Relaxed structures: F-43m GaAs(111)B on R-3m GaGeTe(0001)

4 cells of GaAs(111)B on 4 of GaGeTe(0001), with [1-10] along [1-210]; the film is strained by +1.5% and +1.5% in the plane and −0.6% along its normal. The learned potential PET-MAD placed the film on the substrate, for up to three pairs of terminations. DFT then relaxed up to 6 Å on each side of the interface, with the rest of the substrate held and the rest of the film rigid, and the same atoms of each slab alone.

The interface (28 As, 44 Ga, 16 Ge and 16 Te atoms), relaxed in r2SCAN+rVV10:
104
Lattice="8.1077 0 0 -4.0539 7.0215 0 0 0 57.6" pbc="T T F"
Te 0.008 0.002 7.216
Te 4.062 0.002 7.216
Te -2.019 3.513 7.216
Te 2.035 3.513 7.216
Ga 2.033 1.173 8.473
Ga 6.087 1.173 8.473
Ga 0.007 4.684 8.473
Ga 4.06 4.684 8.473
Ge 2.028 1.17 10.896
Ge 6.082 1.17 10.896
Ge 0.001 4.681 10.896
Ge 4.055 4.681 10.896
Ge 0 2.341 11.708
Ge 4.054 2.341 11.708
Ge -2.027 5.851 11.708
Ge 2.027 5.851 11.708
Ga 0 2.341 14.132
Ga 4.054 2.341 14.132
Ga -2.027 5.851 14.132
Ga 2.027 5.851 14.132
Te 0 0 15.392
Te 4.054 0 15.392
Te -2.027 3.511 15.392
Te 2.027 3.511 15.392
Te 0 2.341 18.958
Te 4.054 2.341 18.958
Te -2.027 5.851 18.958
Te 2.027 5.851 18.958
Ga 0 0 20.218
Ga 4.054 0 20.218
Ga -2.027 3.511 20.218
Ga 2.027 3.511 20.218
Ge 0 0 22.642
Ge 4.054 0 22.642
Ge -2.027 3.511 22.642
Ge 2.027 3.511 22.642
Ge 2.015 1.167 23.436
Ge 6.088 1.166 23.434
Ge 4.051 4.693 23.436
Ge -0.003 4.682 23.468
Ga 1.881 1.106 25.859
Ga 6.2 1.101 25.858
Ga -0.017 4.691 25.915
Ga 4.035 4.837 25.86
Te 4.043 2.345 26.812
Te -0.014 2.356 27.225
Te -2.037 5.856 27.224
Te 2.006 5.856 27.226
Ga 4.022 2.355 29.536
As 0.001 4.673 30.535
As 5.923 1.255 30.75
As 2.149 1.238 30.764
As 4.051 4.535 30.765
Ga 8.09 0.006 31.217
Ga -1.903 3.583 31.649
Ga -0.006 6.867 31.649
Ga 1.9 3.578 31.654
As 4.055 7.014 33.83
As -2.013 3.506 34.067
As 2.022 3.507 34.073
As 0.005 7.002 34.067
Ga 0.007 2.33 34.799
Ga 4.061 2.33 34.799
Ga -2.02 5.84 34.799
Ga 2.034 5.84 34.799
As 0.007 2.33 37.248
As 4.061 2.33 37.248
As -2.02 5.84 37.248
As 2.034 5.84 37.248
Ga 2.034 1.159 38.043
Ga 6.088 1.159 38.043
Ga 0.007 4.67 38.043
Ga 4.061 4.67 38.043
As 2.034 1.16 40.491
As 6.088 1.16 40.491
As 0.007 4.67 40.491
As 4.061 4.67 40.491
Ga -2.02 3.5 41.286
Ga 2.034 3.5 41.286
Ga -4.047 7.011 41.286
Ga 0.007 7.011 41.286
As -2.02 3.5 43.735
As 2.034 3.5 43.735
As -4.047 7.011 43.735
As 0.007 7.011 43.735
Ga 0.007 2.33 44.53
Ga 4.061 2.33 44.53
Ga -2.02 5.84 44.53
Ga 2.034 5.84 44.53
As 0.008 2.321 46.97
As 4.062 2.327 46.974
As -2.023 5.842 46.971
As 2.041 5.842 46.97
Ga 0.009 4.668 47.738
Ga 2.03 1.155 47.816
Ga 6.093 1.155 47.812
Ga 4.063 4.672 47.811
As 0.005 4.666 50.235
As 1.799 1.02 50.301
As 6.316 1.02 50.297
As 4.057 4.931 50.294
Ga 4.058 0.164 50.376
Ga 2.19 3.404 50.376
Ga 5.93 3.405 50.373

The strained slab of F-43m GaAs(111)B alone (28 As and 28 Ga atoms), relaxed in r2SCAN+rVV10:
56
Lattice="8.1077 0 0 -4.0539 7.0215 0 0 0 34.56" pbc="T T F"
Ga 4.023 2.356 6.862
As -0.004 4.677 7.811
As 2.126 1.229 8.1
As 5.939 1.246 8.097
As 4.048 4.558 8.102
Ga 8.085 0.009 8.545
Ga -1.891 3.597 8.937
Ga 1.879 3.59 8.941
Ga -0.013 6.851 8.936
As 4.043 7.02 11.148
As 2.016 3.509 11.368
As 6.078 3.509 11.362
As -0.007 7.012 11.361
Ga -0.005 2.335 12.098
Ga 4.048 2.335 12.098
Ga -2.032 5.846 12.098
Ga 2.022 5.846 12.098
As -0.005 2.335 14.547
As 4.049 2.335 14.547
As -2.032 5.846 14.547
As 2.022 5.846 14.547
Ga 2.022 1.165 15.342
Ga 6.076 1.165 15.342
Ga -0.005 4.675 15.342
Ga 4.049 4.675 15.342
As 2.022 1.165 17.791
As 6.076 1.165 17.791
As -0.005 4.676 17.791
As 4.048 4.676 17.791
Ga 2.022 3.505 18.586
Ga 6.076 3.505 18.586
Ga -0.005 7.016 18.586
Ga 4.049 7.016 18.586
As 2.022 3.505 21.035
As 6.075 3.505 21.035
As -0.005 7.016 21.035
As 4.048 7.016 21.035
Ga -0.005 2.335 21.829
Ga 4.048 2.335 21.829
Ga -2.032 5.846 21.829
Ga 2.022 5.846 21.829
As -0.005 2.326 24.27
As 4.049 2.332 24.274
As -2.036 5.847 24.27
As 2.029 5.847 24.269
Ga -0.003 4.673 25.038
Ga 2.018 1.16 25.115
Ga 6.081 1.16 25.112
Ga 4.051 4.677 25.11
As -0.008 4.671 27.534
As 1.786 1.026 27.6
As 6.303 1.025 27.597
As 4.045 4.936 27.594
Ga 4.046 0.169 27.676
Ga 2.177 3.409 27.676
Ga 5.917 3.41 27.673

The interface (28 As, 44 Ga, 16 Ge and 16 Te atoms), relaxed in r2SCAN+rVV10:
104
Lattice="8.1077 0 0 -4.0539 7.0215 0 0 0 60.48" pbc="T T F"
Te 0.008 0.002 7.125
Te 4.062 0.002 7.125
Te -2.019 3.513 7.125
Te 2.035 3.513 7.125
Ga 2.033 1.173 8.381
Ga 6.087 1.173 8.381
Ga 0.007 4.684 8.381
Ga 4.06 4.684 8.381
Ge 2.028 1.17 10.805
Ge 6.082 1.17 10.805
Ge 0.001 4.681 10.805
Ge 4.055 4.681 10.805
Ge 0 2.341 11.617
Ge 4.054 2.341 11.617
Ge -2.027 5.851 11.617
Ge 2.027 5.851 11.617
Ga 0 2.341 14.041
Ga 4.054 2.341 14.041
Ga -2.027 5.851 14.041
Ga 2.027 5.851 14.041
Te 0 0 15.301
Te 4.054 0 15.301
Te -2.027 3.511 15.301
Te 2.027 3.511 15.301
Te 0 2.341 18.867
Te 4.054 2.341 18.867
Te -2.027 5.851 18.867
Te 2.027 5.851 18.867
Ga 0 0 20.127
Ga 4.054 0 20.127
Ga -2.027 3.511 20.127
Ga 2.027 3.511 20.127
Ge 0 0 22.551
Ge 4.054 0 22.551
Ge -2.027 3.511 22.551
Ge 2.027 3.511 22.551
Ge 2.025 1.171 23.342
Ge -0.003 4.683 23.342
Ge 4.053 4.682 23.342
Ge 6.077 1.173 23.356
Ga 2.013 1.171 25.769
Ga 6.061 1.183 25.791
Ga -0.019 4.693 25.769
Ga 4.047 4.694 25.769
Te -0.003 2.352 27.022
Te 4.027 2.358 27.032
Te 2.016 5.85 27.022
Te -2.037 5.859 27.027
As 4.106 0.037 30.086
As 8.038 0.045 30.093
As 6.078 3.455 30.086
Ga 6.068 1.182 31.12
Ga 2.021 0.629 31.151
Ga -0.497 4.973 31.156
Ga 4.524 4.964 31.151
As 2.015 1.211 33.535
As 0.017 4.677 33.535
As 4.017 4.68 33.535
As 6.067 1.184 33.562
Ga -0.029 2.343 34.326
Ga 4.056 2.345 34.326
Ga -2.037 5.863 34.318
Ga 2.015 5.884 34.326
As -0.022 2.359 36.786
As 4.032 2.359 36.786
As -2.049 5.87 36.786
As 2.005 5.87 36.786
Ga 4.032 0.018 37.581
Ga 8.086 0.018 37.581
Ga 2.005 3.529 37.581
Ga 6.059 3.529 37.581
As 4.032 0.019 40.029
As 8.086 0.019 40.029
As 2.005 3.529 40.029
As 6.059 3.529 40.029
Ga 2.005 1.189 40.824
Ga 6.059 1.189 40.824
Ga -0.022 4.699 40.824
Ga 4.032 4.699 40.824
As 2.005 1.189 43.273
As 6.059 1.189 43.273
As -0.022 4.7 43.273
As 4.032 4.7 43.273
Ga -0.022 2.359 44.068
Ga 4.032 2.359 44.068
Ga -2.049 5.87 44.068
Ga 2.005 5.87 44.068
As -0.022 2.359 46.517
As 4.032 2.359 46.517
As -2.049 5.87 46.517
As 2.005 5.87 46.517
Ga 4.032 0.013 47.288
Ga 8.086 0.019 47.279
Ga 1.999 3.533 47.29
Ga 6.062 3.532 47.285
As -1.924 3.595 49.808
As 1.891 3.592 49.821
As -0.016 6.893 49.814
As 8.09 0.016 49.854
Ga 5.99 1.227 50.149
Ga 2.083 1.223 50.156
Ga 4.038 4.613 50.155
Ga -0.02 4.693 51.112
As -0.101 4.691 53.372

The strained slab of F-43m GaAs(111)B alone (28 As and 28 Ga atoms), relaxed in r2SCAN+rVV10:
56
Lattice="8.1077 0 0 -4.0539 7.0215 0 0 0 38.4" pbc="T T F"
As 4.13 0.029 7.577
As 8.052 0.041 7.575
As 6.101 3.444 7.577
Ga 2.039 0.631 8.63
Ga 6.089 1.174 8.636
Ga -0.461 4.956 8.641
Ga 4.535 4.954 8.63
As 2.032 1.208 11.023
As 0.037 4.669 11.03
As 4.031 4.671 11.023
As 6.085 1.177 11.072
Ga -0.012 2.335 11.824
Ga 4.074 2.338 11.823
Ga -2.022 5.857 11.808
Ga 2.033 5.877 11.824
As -0.001 2.349 14.281
As 4.053 2.349 14.281
As -2.027 5.86 14.281
As 2.026 5.86 14.281
Ga 0 0.008 15.076
Ga 4.053 0.008 15.076
Ga -2.027 3.519 15.076
Ga 2.026 3.519 15.076
As -0.001 0.009 17.524
As 4.053 0.009 17.524
As -2.027 3.519 17.524
As 2.026 3.519 17.524
Ga 2.026 1.179 18.319
Ga 6.08 1.179 18.319
Ga 0 4.689 18.319
Ga 4.053 4.689 18.319
As 2.026 1.179 20.768
As 6.08 1.179 20.768
As -0.001 4.69 20.768
As 4.053 4.69 20.768
Ga 0 2.349 21.563
Ga 4.053 2.349 21.563
Ga -2.027 5.86 21.563
Ga 2.026 5.86 21.563
As -0.001 2.349 24.012
As 4.053 2.349 24.012
As -2.027 5.86 24.012
As 2.026 5.86 24.012
Ga -0.001 0.009 24.774
Ga 4.053 0.003 24.783
Ga -2.024 3.522 24.779
Ga 2.021 3.523 24.785
As 0.004 0.005 27.349
As -1.903 3.585 27.303
As 1.913 3.582 27.316
As 0.006 6.883 27.309
Ga 6.012 1.217 27.644
Ga 2.104 1.213 27.651
Ga 4.059 4.603 27.65
Ga 0.001 4.683 28.607
As -0.079 4.681 30.867
